Relaxed structures from a DFT study of interstitial Si in CoSi (P213)

They can include metastable forms and reference structures, such as a clean host or a free molecule. Learned potentials proposed many of the starting structures, and made any amorphous part.

A periodic cell (Co64Si65), relaxed in r2SCAN:
129
Lattice="8.7646 8.7646 0 8.7646 0 8.7646 8.7646 -8.7646 0" pbc="T T T"
Si 9.277 -8.252 0.512
Si 10.391 -5.472 0.484
Co 5.037 -3.762 0.626
Co 13.804 -3.724 0.64
Co 9.353 -3.623 0.637
Co 5.142 0.636 0.588
Co 9.408 0.643 0.643
Co 13.774 0.653 0.632
Si 5.923 -1.534 0.677
Si 10.274 -1.483 0.69
Si 14.636 -1.5 0.682
Si 5.926 2.898 0.674
Si 10.274 2.867 0.686
Si 14.673 2.87 0.67
Co 9.396 5.009 0.654
Si 10.339 7.098 0.726
Co 8.115 -5.949 1.545
Co 12.572 -5.861 1.506
Si 7.242 -3.694 1.503
Co 3.789 -1.641 1.538
Co 16.907 -1.439 1.499
Si 7.282 0.69 1.51
Si 11.632 0.685 1.509
Co 8.133 2.839 1.55
Co 12.512 2.822 1.543
Si 11.66 5.013 1.502
Si 7.265 5.079 1.514
Si 11.67 -3.648 1.553
Co 8.111 -1.534 1.56
Co 12.501 -1.536 1.554
Si 3.293 0.484 1.628
Si 15.863 0.725 1.575
Co 10.453 -7.076 1.688
Co 14.7 -5.01 2.833
Co 19.074 -0.65 2.816
Co 5.924 -0.639 2.823
Co 10.314 -0.632 2.839
Co 10.308 3.747 2.823
Co 14.688 3.737 2.829
Co 10.27 -4.957 2.904
Si 13.83 -2.871 2.881
Si 9.438 -2.839 2.899
Co 14.662 -0.661 2.861
Si 9.45 1.509 2.868
Si 13.778 1.502 2.896
Si 5.117 1.553 2.905
Si 9.435 5.908 2.87
Si 13.843 5.866 2.884
Si 18.013 1.627 3.293
Si 12.457 -5.072 3.693
Co 7.203 -2.822 3.741
Co 15.982 -2.82 3.72
Si 8.071 -0.676 3.69
Si 12.447 -0.688 3.71
Si 16.84 -0.686 3.707
Co 11.587 1.543 3.748
Co 7.229 1.554 3.736
Si 8.076 3.709 3.682
Si 12.458 3.694 3.694
Si 16.794 3.751 3.711
Co 11.594 5.924 3.737
Co 11.668 -7.259 3.808
Co 11.597 -2.829 3.755
Co 15.888 1.538 3.789
Si 12.476 8.029 3.751
Co 13.806 -8.125 5.04
Co 9.404 -3.725 5.042
Co 13.786 -3.744 5.021
Co 18.155 -3.728 5.003
Co 9.418 0.632 5.01
Co 13.768 0.625 5.037
Si 10.266 2.895 5.013
Co 13.788 5.023 5.023
Si 14.658 -5.884 5.065
Si 10.279 -1.5 5.079
Si 14.64 -1.518 5.073
Si 19.032 -1.523 5.071
Co 18.165 0.588 5.142
Si 14.63 2.883 5.078
Si 19.082 2.905 5.117
Si 14.646 7.256 5.058
Co 12.52 -5.932 5.936
Co 16.868 -5.905 5.898
Si 11.646 -3.7 5.894
Si 16.012 -3.692 5.875
Co 8.129 -1.572 5.897
Co 21.27 -1.562 5.943
Co 12.485 -1.547 5.945
Co 16.868 -1.55 5.931
Si 7.265 0.681 5.872
Si 11.635 0.67 5.909
Si 15.995 0.676 5.923
Si 20.428 0.673 5.926
Co 12.501 2.829 5.924
Co 16.89 2.822 5.925
Si 11.648 5.078 5.866
Si 16.02 5.057 5.882
Co 19.067 -4.976 7.123
Si 9.49 1.574 7.098
Co 14.709 -5.044 7.218
Si 13.837 -2.89 7.247
Si 18.206 -2.842 7.231
Co 14.695 -0.662 7.215
Co 19.09 -0.653 7.231
Co 23.426 -0.636 7.193
Si 13.835 1.503 7.242
Co 14.707 3.741 7.203
Co 19.083 3.736 7.229
Co 10.263 -0.623 7.327
Si 18.219 1.509 7.282
Si 22.608 1.514 7.265
Si 13.822 5.881 7.256
Si 18.211 5.871 7.265
Si 12.515 3.711 8.03
Si 16.728 7.963 7.964
Co 16.091 -7.266 8.143
Si 16.843 -5.058 8.075
Co 11.625 -2.867 8.104
Co 15.98 -2.834 8.104
Co 20.352 -2.84 8.126
Si 12.471 -0.69 8.079
Si 16.846 -0.683 8.082
Si 21.219 -0.694 8.089
Co 11.58 1.545 8.114
Co 20.369 1.549 8.133
Co 15.995 1.56 8.112
Si 16.854 3.689 8.071
Si 21.239 3.682 8.077
Co 15.957 5.897 8.129

A periodic cell (Co64Si65), relaxed in r2SCAN:
129
Lattice="8.7646 8.7646 0 8.7646 0 8.7646 8.7646 -8.7646 0" pbc="T T T"
Co 9.262 -8.116 0.593
Co 5.024 -3.742 0.633
Co 9.403 -3.743 0.639
Co 9.425 0.633 0.633
Co 13.786 0.647 0.643
Si 5.893 2.938 0.616
Co 9.393 5.01 0.642
Si 10.254 -5.882 0.668
Co 13.77 -3.741 0.651
Si 5.903 -1.52 0.672
Si 10.271 -1.519 0.694
Si 14.647 -1.5 0.693
Co 5.058 0.657 0.663
Si 10.262 2.86 0.681
Si 14.646 2.877 0.673
Si 10.21 7.189 0.682
Si 2.575 0.575 0.984
Co 8.113 -5.937 1.54
Si 7.27 -3.711 1.499
Si 11.644 -3.711 1.52
Co 3.726 -1.53 1.518
Si 7.334 0.62 1.48
Si 11.643 0.682 1.507
Si 15.973 0.702 1.518
Co 12.509 2.819 1.538
Si 11.635 5.032 1.48
Si 7.27 5.098 1.493
Co 12.498 -6.066 1.595
Co 8.125 -1.559 1.551
Co 12.5 -1.55 1.554
Co 16.888 -1.541 1.57
Co 8.099 2.821 1.57
Si 3.905 0.478 2.671
Co 10.306 -5.011 2.806
Co 14.746 -4.879 2.841
Co 5.913 -0.675 2.849
Co 10.328 -0.654 2.831
Co 14.697 -0.639 2.84
Co 19.214 -0.598 2.842
Si 5.592 1.808 2.766
Co 10.296 3.712 2.808
Co 14.706 3.722 2.825
Si 13.86 5.814 2.812
Si 9.453 -2.88 2.877
Si 13.821 -2.825 2.894
Si 9.486 1.493 2.867
Si 13.833 1.504 2.874
Si 18.205 1.513 2.877
Si 9.432 5.881 2.877
Si 12.463 -5.057 3.705
Co 7.216 -2.836 3.738
Co 11.599 -2.837 3.746
Si 8.115 -0.712 3.704
Si 12.465 -0.685 3.697
Si 16.859 -0.672 3.695
Co 11.603 1.544 3.737
Co 15.984 1.554 3.741
Si 8.118 3.73 3.708
Si 12.472 3.662 3.685
Si 16.847 3.702 3.693
Co 11.529 5.772 3.717
Co 15.996 -2.806 3.752
Co 7.375 1.525 3.81
Co 11.443 -7.06 3.896
Si 12.574 7.555 4.001
Co 13.745 -8.115 4.889
Co 9.396 -3.72 5.032
Co 13.799 -3.73 5.019
Co 18.183 -3.74 5.044
Co 9.435 0.615 5.043
Co 13.802 0.639 5.011
Co 18.159 0.614 5.033
Co 13.77 5.049 5.013
Si 14.672 -5.871 5.074
Si 10.287 -1.511 5.078
Si 14.667 -1.499 5.069
Si 19.03 -1.525 5.086
Si 10.278 2.869 5.062
Si 14.658 2.886 5.052
Si 18.972 2.94 5.133
Si 14.724 7.255 5.13
Co 12.533 -5.923 5.946
Co 16.888 -5.913 5.922
Si 11.646 -3.699 5.894
Si 16.028 -3.689 5.891
Co 12.515 -1.559 5.915
Co 16.891 -1.553 5.937
Co 8.137 -1.55 5.947
Si 7.266 0.684 5.908
Si 11.655 0.675 5.854
Si 16.028 0.685 5.887
Si 20.399 0.684 5.899
Co 16.867 2.84 5.944
Co 12.532 2.851 5.905
Si 11.632 5.029 5.922
Si 16.022 5.069 5.887
Co 21.263 -1.599 6.078
Co 14.7 -5.02 7.214
Co 19.061 -5.035 7.216
Si 13.841 -2.887 7.246
Co 19.085 -0.652 7.226
Co 10.326 -0.623 7.241
Co 14.707 -0.641 7.215
Co 23.453 -0.622 7.216
Si 9.418 1.515 7.222
Si 13.86 1.512 7.225
Si 22.584 1.503 7.245
Co 14.697 3.755 7.202
Co 19.072 3.752 7.237
Si 18.213 -2.88 7.268
Si 18.21 1.501 7.258
Si 13.847 5.877 7.291
Si 18.218 5.89 7.262
Si 12.527 -0.712 8.006
Co 11.623 1.618 7.965
Co 15.954 -7.205 8.108
Si 16.837 -5.066 8.077
Co 11.602 -2.833 8.121
Co 15.981 -2.834 8.123
Si 16.858 -0.694 8.07
Si 21.21 -0.674 8.132
Co 15.983 1.545 8.123
Co 20.358 1.548 8.12
Si 12.463 3.715 8.073
Si 16.843 3.694 8.082
Si 21.227 3.694 8.077
Co 15.977 5.935 8.127
Si 16.814 8.065 8.069
Co 20.352 -2.849 8.151

A periodic cell (Co64Si65), relaxed in r2SCAN:
129
Lattice="8.7646 8.7646 0 8.7646 0 8.7646 8.7646 -8.7646 0" pbc="T T T"
Co 5.047 0.597 0.54
Co 9.391 -8.135 0.628
Si 10.248 -5.908 0.64
Co 9.401 -3.723 0.638
Co 9.427 0.631 0.631
Co 13.779 0.634 0.636
Co 9.413 5.033 0.646
Co 5.008 -3.732 0.652
Co 13.771 -3.749 0.654
Si 5.896 -1.542 0.66
Si 10.279 -1.508 0.68
Si 14.644 -1.511 0.677
Si 5.904 2.88 0.652
Si 10.277 2.88 0.69
Si 14.636 2.869 0.691
Si 10.263 7.266 0.697
Co 8.067 -5.967 1.507
Si 7.254 -3.708 1.504
Si 11.624 -3.7 1.525
Co 8.117 -1.556 1.526
Co 16.885 -1.543 1.546
Si 7.321 0.642 1.466
Si 2.854 0.686 1.486
Si 11.642 0.694 1.496
Si 15.998 0.67 1.487
Co 8.152 2.807 1.531
Si 7.291 5.103 1.473
Si 11.641 5.077 1.53
Co 12.529 -5.952 1.64
Co 3.752 -1.537 1.557
Co 12.507 -1.547 1.553
Co 12.5 2.834 1.556
Si 5.21 1.219 2.583
Co 10.102 -5.079 2.699
Co 14.866 -5.007 2.746
Co 5.979 -0.751 2.837
Co 10.309 -0.607 2.81
Co 14.691 -0.648 2.822
Co 19.077 -0.641 2.831
Co 10.324 3.747 2.835
Co 14.685 3.745 2.829
Si 13.829 -2.909 2.867
Si 9.425 -2.84 2.852
Si 9.462 1.518 2.876
Si 13.833 1.512 2.867
Si 18.141 1.46 2.855
Si 9.452 5.894 2.881
Si 13.827 5.873 2.884
Co 11.559 -2.606 3.74
Si 8.105 -0.692 3.694
Si 16.827 -0.701 3.692
Si 12.49 -0.599 3.67
Co 7.224 1.544 3.713
Co 15.954 1.536 3.741
Co 11.605 1.565 3.736
Si 8.133 3.694 3.695
Si 12.467 3.706 3.701
Si 16.792 3.685 3.698
Co 11.6 5.936 3.748
Si 12.46 8.066 3.712
Co 11.5 -7.206 3.754
Co 7.235 -2.849 3.759
Co 15.973 -2.837 3.76
Si 13.321 -5.943 3.883
Si 11.616 -4.664 4.032
Co 13.792 -8.007 4.965
Co 13.715 -3.863 4.965
Co 9.491 -3.779 4.979
Co 18.185 -3.738 5.031
Si 14.643 -1.516 5.049
Co 18.134 0.6 5.035
Co 9.416 0.658 5.023
Co 13.797 0.654 5.025
Co 13.787 5.027 5.03
Si 19.033 -1.516 5.067
Si 10.259 -1.447 5.089
Si 10.316 2.893 5.067
Si 14.64 2.883 5.064
Si 14.654 7.258 5.065
Si 18.881 2.727 5.18
Si 14.934 -5.916 5.363
Si 16.039 -3.681 5.9
Co 8.137 -1.565 5.927
Co 16.885 -1.558 5.929
Co 12.536 -1.517 5.944
Co 21.281 -1.531 5.919
Si 7.3 0.655 5.885
Si 11.647 0.703 5.89
Si 16.004 0.668 5.884
Si 20.393 0.662 5.894
Co 12.511 2.845 5.938
Si 11.653 5.078 5.899
Si 16.028 5.061 5.885
Co 12.408 -5.906 5.956
Co 16.995 -5.918 5.974
Co 16.83 2.834 5.952
Si 11.634 -3.558 6.065
Co 19.099 -5.014 7.225
Co 14.703 -0.657 7.199
Co 19.08 -0.651 7.212
Co 10.315 -0.635 7.224
Co 23.452 -0.62 7.189
Si 13.842 1.515 7.226
Co 19.054 3.74 7.246
Co 14.691 3.751 7.222
Co 14.684 -4.985 7.289
Si 13.841 -2.861 7.269
Si 18.227 -2.875 7.257
Si 9.469 1.494 7.269
Si 18.186 1.485 7.285
Si 22.566 1.514 7.281
Si 13.824 5.895 7.262
Si 18.201 5.895 7.276
Co 15.97 -7.213 8.104
Si 16.86 -5.063 8.103
Co 15.993 -2.845 8.116
Co 20.368 -2.834 8.129
Si 12.449 -0.681 8.074
Si 16.85 -0.699 8.066
Si 21.223 -0.691 8.08
Co 15.977 1.532 8.111
Co 11.607 1.556 8.129
Co 20.355 1.55 8.115
Si 12.465 3.694 8.1
Si 16.838 3.697 8.092
Si 21.206 3.703 8.117
Co 15.973 5.939 8.112
Si 16.832 8.08 8.074
Co 11.597 -2.805 8.171

A periodic cell (Co64Si65), relaxed in r2SCAN:
129
Lattice="8.7646 8.7646 0 8.7646 0 8.7646 8.7646 -8.7646 0" pbc="T T T"
Co 5.031 0.596 0.497
Co 9.392 -8.12 0.628
Co 13.761 -3.728 0.629
Co 9.404 0.642 0.639
Co 9.427 5.035 0.632
Si 10.263 -5.885 0.667
Co 4.998 -3.719 0.671
Co 9.406 -3.718 0.653
Si 5.898 -1.54 0.653
Si 10.267 -1.494 0.684
Si 14.648 -1.504 0.681
Co 13.78 0.636 0.66
Si 5.895 2.88 0.676
Si 10.267 2.88 0.689
Si 14.639 2.87 0.721
Si 10.272 7.264 0.689
Si 2.806 0.685 1.445
Si 7.322 5.135 1.443
Co 8.094 -5.954 1.532
Si 7.252 -3.7 1.514
Si 11.622 -3.676 1.501
Co 8.112 -1.545 1.532
Co 16.898 -1.524 1.543
Si 7.264 0.671 1.489
Si 11.627 0.697 1.506
Si 16.007 0.684 1.497
Co 8.136 2.809 1.542
Si 11.636 5.081 1.523
Co 3.759 -1.521 1.562
Co 12.495 -1.535 1.556
Co 12.492 2.834 1.564
Co 12.55 -5.92 1.686
Si 4.956 0.986 2.575
Co 14.851 -4.865 2.679
Co 10.154 -5.045 2.765
Co 10.298 -0.611 2.823
Co 14.695 -0.642 2.829
Co 19.078 -0.641 2.837
Co 10.31 3.749 2.835
Co 14.691 3.739 2.839
Si 13.831 -2.862 2.87
Si 9.412 -2.84 2.868
Co 6 -0.798 2.858
Si 9.435 1.523 2.88
Si 13.829 1.51 2.878
Si 18.179 1.483 2.871
Si 9.448 5.897 2.882
Si 13.822 5.857 2.891
Co 11.616 -7.244 3.727
Co 11.548 -2.684 3.734
Si 8.098 -0.688 3.699
Si 16.841 -0.685 3.698
Si 12.473 -0.63 3.681
Co 15.966 1.54 3.744
Co 7.08 1.598 3.733
Co 11.597 1.557 3.736
Si 8.09 3.708 3.699
Si 12.462 3.7 3.701
Si 16.809 3.687 3.708
Si 11.937 -4.761 3.809
Co 7.234 -2.857 3.768
Co 15.988 -2.816 3.769
Co 11.588 5.917 3.75
Si 12.434 8.009 3.763
Si 13.624 -6.091 3.904
Co 13.796 -3.872 4.98
Co 9.431 -3.749 5.005
Co 18.181 -3.742 5.035
Co 13.794 0.646 5.022
Co 18.169 0.636 5.024
Co 9.406 0.654 5.005
Co 13.786 5.014 5.037
Co 13.803 -8.1 5.057
Si 10.259 -1.471 5.083
Si 14.65 -1.517 5.055
Si 19.024 -1.516 5.077
Si 18.961 2.815 5.096
Si 10.322 2.897 5.057
Si 14.651 2.877 5.068
Si 14.659 7.228 5.095
Si 14.955 -5.995 5.591
Co 12.472 -5.913 5.913
Si 16.041 -3.687 5.907
Co 8.137 -1.56 5.933
Co 12.525 -1.545 5.924
Co 16.891 -1.548 5.936
Co 21.271 -1.547 5.942
Si 7.32 0.619 5.893
Si 11.648 0.696 5.882
Si 16.024 0.676 5.882
Si 20.391 0.675 5.903
Co 12.508 2.843 5.933
Co 16.869 2.828 5.942
Si 11.648 5.072 5.902
Si 16.033 5.055 5.894
Co 17.032 -5.92 5.982
Si 11.637 -3.631 5.96
Co 19.105 -5.01 7.232
Co 14.707 -0.654 7.189
Co 10.317 -0.635 7.213
Co 19.078 -0.639 7.217
Co 23.457 -0.638 7.219
Si 13.849 1.521 7.208
Co 14.701 3.743 7.22
Co 19.075 3.741 7.216
Si 13.831 -2.854 7.266
Si 18.222 -2.871 7.263
Si 9.48 1.495 7.271
Si 18.201 1.501 7.27
Si 22.532 1.483 7.333
Si 13.832 5.889 7.263
Si 18.216 5.889 7.258
Co 14.672 -4.952 7.375
Si 12.447 -0.693 8.049
Co 15.968 -7.192 8.099
Si 16.877 -5.054 8.118
Co 11.597 -2.815 8.138
Co 15.998 -2.84 8.123
Co 20.359 -2.825 8.126
Si 16.846 -0.685 8.072
Si 21.218 -0.692 8.094
Co 15.974 1.543 8.114
Co 11.606 1.573 8.123
Co 20.352 1.554 8.125
Si 12.475 3.698 8.095
Si 16.849 3.696 8.082
Si 21.199 3.707 8.115
Co 15.987 5.946 8.103
Si 16.841 8.085 8.078

A periodic cell (Co64Si65), relaxed in r2SCAN:
129
Lattice="8.7646 8.7646 0 8.7646 0 8.7646 8.7646 -8.7646 0" pbc="T T T"
Si 5.997 3.395 0.386
Co 4.867 0.483 0.49
Co 9.408 -8.132 0.646
Co 9.42 -3.772 0.635
Co 5.023 -3.741 0.64
Co 13.791 0.642 0.65
Co 9.564 0.662 0.576
Co 9.405 5.023 0.649
Si 10.283 -5.906 0.691
Co 13.718 -3.585 0.67
Si 5.887 -1.52 0.681
Si 10.306 -1.543 0.679
Si 14.661 -1.475 0.702
Si 10.303 2.899 0.682
Si 14.654 2.872 0.69
Si 10.271 7.25 0.693
Co 12.639 -5.981 1.545
Co 8.121 -5.939 1.547
Si 7.245 -3.753 1.492
Si 11.621 -3.694 1.51
Co 8.17 -1.698 1.545
Si 2.864 0.674 1.51
Si 11.674 0.694 1.519
Si 16.021 0.682 1.512
Co 8.101 2.861 1.538
Si 11.642 5.067 1.51
Co 3.73 -1.567 1.58
Co 12.485 -1.526 1.579
Co 16.895 -1.536 1.561
Si 7.78 0.379 1.621
Co 12.517 2.841 1.556
Si 7.284 5.137 1.574
Si 6.093 1.708 1.717
Co 10.312 -5.037 2.816
Co 10.287 -0.634 2.817
Co 14.697 -0.632 2.849
Co 19.066 -0.64 2.846
Co 5.922 -0.511 2.792
Co 10.313 3.746 2.835
Co 14.688 3.737 2.833
Co 14.679 -5.048 2.869
Si 9.459 -2.911 2.894
Si 13.824 -2.846 2.907
Si 13.831 1.505 2.88
Si 18.161 1.485 2.868
Si 9.522 1.567 2.907
Si 9.459 5.898 2.888
Si 13.833 5.899 2.866
Si 13.528 -7.15 3.405
Si 12.398 -5.001 3.704
Co 7.193 -2.837 3.735
Co 11.581 -2.823 3.744
Si 12.45 -0.673 3.705
Si 16.834 -0.69 3.714
Co 7.246 1.53 3.725
Co 15.975 1.539 3.744
Si 8.091 3.707 3.715
Si 12.459 3.706 3.693
Si 16.835 3.686 3.694
Co 11.591 5.93 3.747
Si 12.442 8.07 3.719
Co 11.45 -7.227 3.793
Co 15.977 -2.836 3.753
Si 8.081 -0.751 3.771
Co 11.614 1.554 3.753
Co 9.401 -3.748 5.024
Co 13.79 -3.744 5.03
Co 18.17 -3.744 5.028
Co 9.407 0.641 5.028
Co 13.782 0.639 5.031
Co 18.142 0.627 5.043
Si 14.634 2.861 5.019
Co 13.776 5.036 5
Si 14.717 -5.865 5.145
Si 10.266 -1.507 5.069
Si 14.651 -1.507 5.074
Si 19.025 -1.512 5.074
Si 10.282 2.881 5.082
Si 19.002 2.887 5.082
Si 14.652 7.236 5.078
Co 13.812 -8.196 5.187
Co 12.515 -5.955 5.91
Co 16.895 -5.937 5.936
Si 11.642 -3.703 5.889
Si 16.03 -3.691 5.905
Co 8.121 -1.568 5.949
Co 12.496 -1.564 5.914
Co 16.889 -1.558 5.937
Co 21.249 -1.543 5.935
Si 7.284 0.675 5.927
Si 11.634 0.686 5.894
Si 16.008 0.684 5.906
Si 20.371 0.671 5.929
Co 12.509 2.839 5.925
Co 16.877 2.809 5.935
Si 11.637 5.067 5.883
Si 16.036 5.074 5.861
Co 14.687 3.786 7.074
Co 14.703 -5.019 7.237
Co 19.079 -5.025 7.214
Co 10.291 -0.653 7.207
Co 14.722 -0.654 7.205
Co 19.076 -0.664 7.229
Co 23.485 -0.664 7.247
Si 18.22 1.502 7.243
Co 19.091 3.737 7.204
Si 13.821 5.922 7.229
Si 13.835 -2.878 7.257
Si 18.216 -2.889 7.26
Si 9.451 1.502 7.265
Si 13.823 1.502 7.251
Si 22.608 1.512 7.297
Si 18.21 5.882 7.265
Si 12.396 -0.753 8.018
Si 16.912 3.697 8.021
Co 15.99 -7.216 8.14
Si 16.855 -5.079 8.082
Co 11.585 -2.858 8.119
Co 15.988 -2.847 8.132
Co 20.371 -2.837 8.108
Si 16.86 -0.707 8.077
Si 21.231 -0.683 8.089
Co 11.582 1.573 8.118
Co 20.388 1.572 8.108
Si 12.454 3.711 8.065
Si 21.241 3.698 8.073
Co 15.959 5.903 8.138
Si 16.847 8.066 8.099
Co 15.933 1.537 8.261

A periodic cell (Co64Si65), relaxed in r2SCAN:
129
Lattice="8.7646 8.7646 0 8.7646 0 8.7646 8.7646 -8.7646 0" pbc="T T T"
Co 9.418 -8.143 0.634
Co 9.409 -3.747 0.646
Co 5.055 0.647 0.648
Co 9.415 0.632 0.645
Co 9.427 4.999 0.648
Si 10.256 -5.9 0.656
Co 13.789 -3.765 0.672
Co 5.03 -3.736 0.658
Si 5.902 -1.508 0.699
Si 10.274 -1.501 0.677
Si 14.662 -1.513 0.693
Co 13.808 0.625 0.668
Si 5.933 2.861 0.653
Si 10.296 2.874 0.677
Si 14.67 2.876 0.689
Si 10.268 7.264 0.722
Co 12.493 -6.006 1.395
Si 11.588 -3.676 1.437
Si 7.257 -3.694 1.501
Si 2.888 0.661 1.505
Si 7.279 0.678 1.508
Si 11.653 0.682 1.508
Si 16.038 0.682 1.514
Co 8.162 2.817 1.539
Si 7.302 5.076 1.501
Co 8.132 -5.933 1.555
Co 8.134 -1.554 1.554
Co 12.513 -1.554 1.552
Co 16.903 -1.558 1.559
Co 3.763 -1.539 1.582
Co 12.522 2.828 1.551
Si 11.67 5.051 1.564
Co 14.854 -5.037 2.789
Co 5.948 -0.645 2.836
Co 10.327 -0.646 2.829
Co 14.723 -0.633 2.838
Co 19.11 -0.647 2.847
Si 18.223 1.439 2.812
Co 10.329 3.729 2.839
Co 14.691 3.744 2.83
Co 10.293 -5.044 2.857
Si 9.448 -2.868 2.868
Si 13.906 -2.811 2.878
Si 5.097 1.494 2.864
Si 9.47 1.5 2.869
Si 13.854 1.517 2.877
Si 9.469 5.876 2.889
Si 13.845 5.896 2.89
Si 12.777 -4.961 3.178
Co 11.625 -2.857 3.713
Co 7.226 -2.829 3.747
Si 8.081 -0.677 3.695
Si 12.48 -0.655 3.676
Si 16.845 -0.722 3.689
Co 7.238 1.549 3.736
Co 11.607 1.558 3.734
Si 8.143 3.675 3.714
Si 12.472 3.695 3.703
Si 16.782 3.756 3.676
Co 11.615 5.926 3.749
Si 12.471 8.088 3.716
Co 11.618 -7.085 3.79
Co 15.992 -2.847 3.766
Co 16.017 1.556 3.766
Si 11.446 -4.865 4.865
Co 13.809 -8.141 5.003
Co 13.666 -3.79 5.037
Co 9.438 -3.713 5.044
Co 18.183 -3.749 5.035
Si 10.256 -1.437 5.008
Co 18.134 0.492 5.037
Co 9.409 0.654 5.021
Co 13.819 0.664 5.003
Si 18.525 2.569 4.963
Co 13.787 5.031 5.027
Si 14.675 -5.901 5.073
Si 19.059 -1.563 5.09
Si 14.684 -1.504 5.073
Si 10.283 2.872 5.07
Si 14.63 2.884 5.063
Si 14.662 7.257 5.073
Co 16.895 -5.942 5.936
Si 16.021 -3.715 5.891
Co 8.134 -1.552 5.934
Co 16.884 -1.582 5.948
Co 21.281 -1.551 5.942
Co 12.586 -1.395 5.913
Si 15.998 0.647 5.904
Si 7.268 0.675 5.889
Si 11.643 0.715 5.881
Si 20.417 0.67 5.901
Co 12.512 2.832 5.933
Si 11.65 5.062 5.893
Si 16 5.089 5.9
Co 16.74 2.852 6.006
Co 12.671 -6.091 6.092
Si 11.542 -3.179 6.197
Co 19.136 3.727 7.085
Co 14.721 -5.002 7.229
Co 19.078 -5.027 7.207
Co 10.345 -0.672 7.209
Co 19.081 -0.657 7.215
Co 23.484 -0.668 7.228
Co 14.697 -0.648 7.24
Si 9.457 1.491 7.248
Co 14.68 3.761 7.239
Si 13.85 -2.863 7.282
Si 18.213 -2.889 7.265
Si 22.673 1.437 7.328
Si 13.837 1.507 7.258
Si 18.208 1.483 7.271
Si 13.828 5.888 7.274
Si 18.156 5.887 7.326
Si 12.46 3.702 8.05
Co 16.013 -7.228 8.139
Si 16.852 -5.073 8.082
Co 15.989 -2.835 8.133
Co 20.365 -2.829 8.11
Si 12.483 -0.653 8.118
Si 16.852 -0.699 8.087
Si 21.234 -0.689 8.09
Co 11.583 1.526 8.1
Co 15.992 1.525 8.118
Co 20.346 1.536 8.142
Si 16.849 3.692 8.104
Si 21.245 3.693 8.096
Co 15.978 5.927 8.143
Si 16.858 8.072 8.082
Co 11.617 -2.789 8.274
